Relaxed surfaces of Al3SbTe3 (R3m)

Miller indices refer to the conventional cell with roughly a = 8.4 Å, c = 10.3 Å. A slab's termination, or an adsorbate's site, needn't be the most stable one. Unless it was free, the lattice is the bulk crystal's, which may come from another functional.

A (02-21) slab (12 Al, 4 Sb and 12 Te atoms), relaxed in r2SCAN with the first 10 atoms held:
28
Lattice="8.4945 0 0 -4.2334 7.3644 0 0 0 28.0208" pbc="T T F"
Te -0.028 2.592 11.401
Te 2 6.097 11.401
Te 4.219 2.474 11.569
Al -2.142 6.155 13.936
Al 0.066 2.525 14.085
Al 2.105 6.049 14.085
Sb 2.386 3.534 14.799
Te 4.219 0.135 14.874
Te 6.247 3.64 14.874
Te 8.466 0.016 15.041
Te -0.072 4.957 7.114
Al 4.048 0.081 7.764
Sb 6.488 1.161 7.828
Al 6.208 3.814 7.764
Te 1.888 1.387 8.001
Te 3.999 5.036 8.001
Al 6.338 1.248 10.458
Al 2.084 1.148 10.554
Al 4.305 4.985 10.554
Sb -1.891 6.009 11.353
Al 2.063 3.721 17.361
Al -2.069 3.604 17.483
Al 0.106 7.362 17.483
Te 2.134 1.248 18.556
Sb 6.496 1.156 18.63
Te -0.018 4.925 18.622
Te 4.243 4.892 18.556
Al 4.35 2.398 19.277

A (02-21) slab (12 Al, 4 Sb and 12 Te atoms), relaxed in r2SCAN with the first 10 atoms held:
28
Lattice="8.4945 0 0 -4.2334 7.3644 0 0 0 28.0208" pbc="T T F"
Te -0.028 2.592 11.401
Te 2 6.097 11.401
Te 4.219 2.474 11.569
Al -2.142 6.155 13.936
Al 0.066 2.525 14.085
Al 2.105 6.049 14.085
Sb 2.386 3.534 14.799
Te 4.219 0.135 14.874
Te 6.247 3.64 14.874
Te 8.466 0.016 15.041
Te 0.009 4.91 7.325
Al 4.079 0.067 7.808
Sb 6.524 1.14 7.826
Al 6.236 3.794 7.808
Te 1.899 1.359 7.987
Te 4.03 5.041 7.987
Al 2.083 1.137 10.546
Al 6.34 1.246 10.454
Al 4.313 4.992 10.546
Sb -1.872 5.998 11.358
Al 2.071 3.717 17.365
Al 4.345 0.001 17.483
Al 6.426 3.597 17.483
Sb 6.514 1.146 18.627
Te 2.134 1.245 18.562
Te -0.015 4.923 18.626
Te 4.245 4.894 18.562
Al 4.361 2.392 19.322

A (11-20) slab (24 Al, 8 Sb and 24 Te atoms), relaxed in r2SCAN:
56
Lattice="6.0114 0 0 -0.0391 16.9889 0 0 0 31.2966" pbc="T T F"
Sb 1.317 1.828 6.988
Te 1.451 6.52 7.115
Al 0.563 4.155 7.664
Te 4.274 12.807 8.755
Te 4.694 0.006 9.02
Al 2.918 2.14 8.96
Te 4.611 8.601 9.1
Al 2.881 6.421 9.256
Te 4.514 4.291 9.366
Al 3.307 10.731 9.809
Al 3.23 14.923 9.865
Al 0.076 0.008 11.315
Te 1.522 2.224 11.324
Sb 1.34 6.138 11.382
Al 0.035 8.388 11.384
Sb 1.16 14.603 11.397
Te 1.309 10.784 11.456
Te 4.589 4.285 13.401
Al 2.933 6.398 13.436
Te 4.502 12.776 13.411
Al 2.849 14.91 13.415
Te 4.566 0.02 13.562
Al 2.932 2.16 13.571
Te 4.543 8.553 13.611
Al 2.879 10.66 13.686
Sb 1.264 1.876 15.595
Al 0.03 4.196 15.64
Te 1.406 6.499 15.646
Sb 1.244 10.37 15.701
Al 0.011 12.691 15.657
Te 1.387 14.994 15.651
Al 2.898 2.166 17.61
Te 4.563 0.058 17.686
Te 4.546 8.515 17.734
Al 2.913 10.654 17.726
Te 4.521 4.281 17.885
Al 2.869 6.416 17.881
Te 4.569 12.78 17.895
Al 2.914 14.893 17.861
Te 1.328 2.289 19.841
Sb 1.179 6.108 19.9
Sb 1.321 14.632 19.915
Al 0.016 16.882 19.913
Al 0.056 8.502 19.981
Te 1.502 10.718 19.973
Al 3.249 6.429 21.431
Al 3.327 2.236 21.487
Te 4.495 12.785 21.93
Al 2.862 14.916 22.041
Te 4.631 0.106 22.197
Te 4.675 8.5 22.277
Al 2.899 10.634 22.336
Te 4.294 4.312 22.541
Al 0.543 12.65 23.632
Te 1.431 15.015 24.181
Sb 1.297 10.323 24.308

A (02-21) slab (24 Al, 8 Sb and 24 Te atoms), relaxed in r2SCAN with the first 22 atoms held:
56
Lattice="8.4945 0 0 -0.0276 14.7288 0 0 0 28.1702" pbc="T T F"
Sb 1.875 1.085 11.476
Sb 6.109 8.449 11.476
Te 6.509 1.19 11.551
Te 4.275 5.05 11.551
Te 2.248 8.554 11.551
Te 0.014 12.414 11.551
Te 0.028 4.931 11.718
Te 4.262 12.296 11.718
Al 2.156 1.248 14.085
Al 6.39 8.612 14.085
Al 6.403 1.142 14.234
Al 4.181 4.982 14.234
Al 2.142 8.506 14.234
Al 8.415 12.347 14.234
Sb 1.861 5.992 14.949
Sb 6.095 13.356 14.949
Te 0.028 2.592 15.023
Te 6.495 6.097 15.023
Te 4.262 9.957 15.023
Te 2.234 13.461 15.023
Te 4.275 2.474 15.19
Te 0.014 9.838 15.19
Te 8.372 0.394 7.4
Te 4.098 7.666 7.672
Al 8.448 2.887 7.97
Sb 1.722 11.342 7.987
Te 6.43 11.254 8.049
Te 4.399 0.371 8.128
Te 2.355 3.852 8.096
Sb 6.113 4.071 8.123
Al 4.102 10.317 8.072
Al 2.092 14.008 8.063
Te 0.004 7.838 8.173
Al 6.241 6.671 8.875
Al 2.108 6.373 9.05
Al 6.377 11.01 10.633
Al 2.115 11.12 10.62
Al 4.203 0.112 10.704
Al 6.372 3.663 10.697
Al 2.179 3.577 10.773
Al 8.471 7.505 10.826
Al 2.189 6.181 17.534
Al 6.201 13.452 17.615
Al 8.377 2.362 17.659
Al 6.296 6.072 17.667
Al 4.167 9.983 17.72
Al 2.178 13.436 17.736
Te 4.223 0.118 18.552
Te 6.386 11.022 18.647
Te 2.103 3.687 18.683
Te 0.013 7.385 18.695
Te 4.251 7.406 18.727
Te 8.438 14.682 18.697
Sb 6.234 3.602 18.772
Sb 1.983 11.015 18.772
Al 8.39 4.866 19.329

A (10-14) slab (15 Al, 5 Sb and 15 Te atoms), relaxed in r2SCAN with the first 14 atoms held:
35
Lattice="8.5083 0 0 0 10.4177 0 0 0 25.6957" pbc="T T F"
Al 2.219 3.517 11.092
Al 6.29 3.517 11.092
Te 2.23 0.833 11.203
Te 6.279 0.833 11.203
Sb 0 7.702 12.042
Te 4.254 7.943 12.37
Al 0 10.31 12.37
Al 2.036 6.985 13.543
Al 6.473 6.985 13.543
Te 2.025 4.301 13.654
Te 6.484 4.301 13.654
Sb 4.254 0.753 14.492
Te 0 0.994 14.82
Al 4.254 3.362 14.821
Sb 0 0.727 7.092
Te 4.254 0.681 7.104
Al 2.174 9.804 7.839
Al 6.335 9.804 7.839
Te 2.003 7.454 8.726
Te 6.506 7.454 8.726
Al 0 1.476 9.59
Sb 4.254 4.165 9.578
Te 0 4.168 9.81
Al 4.254 6.812 9.798
Al 2.191 0.082 16.025
Al 6.317 0.082 16.025
Te 2.272 7.761 16.171
Te 6.236 7.761 16.171
Al 0 6.711 16.766
Te 4.254 4.491 17.296
Al 2.047 3.119 17.903
Al 6.461 3.119 17.903
Sb 0 4.692 18.42
Te 2.102 0.711 18.564
Te 6.406 0.711 18.564

A (01-12) slab (12 Al, 4 Sb and 12 Te atoms), relaxed in r2SCAN with the first 14 atoms held:
28
Lattice="6.0114 0 0 0 8.5083 0 0 0 29.4295" pbc="T T F"
Sb 4.696 4.254 11.387
Al 3.057 2.219 11.672
Al 3.057 6.29 11.672
Te 4.568 0 11.774
Al 5.938 4.254 13.704
Te 1.423 2.025 13.795
Te 1.423 6.484 13.795
Sb 4.706 0 15.634
Al 3.067 2.036 15.919
Al 3.067 6.473 15.919
Te 4.578 4.254 16.021
Al 5.948 0 17.952
Te 1.432 2.23 18.042
Te 1.432 6.279 18.042
Te 4.298 4.254 6.849
Sb 4.767 0 7.056
Al 3.519 2.107 8.016
Al 3.519 6.401 8.016
Al 5.943 0 9.455
Te 1.402 2.257 9.554
Te 1.402 6.251 9.554
Sb 4.589 4.254 19.871
Al 3.055 2.131 20.215
Al 3.055 6.377 20.215
Te 4.656 0 20.294
Al 0.505 4.254 21.62
Te 1.56 2.035 22.318
Te 1.56 6.473 22.318
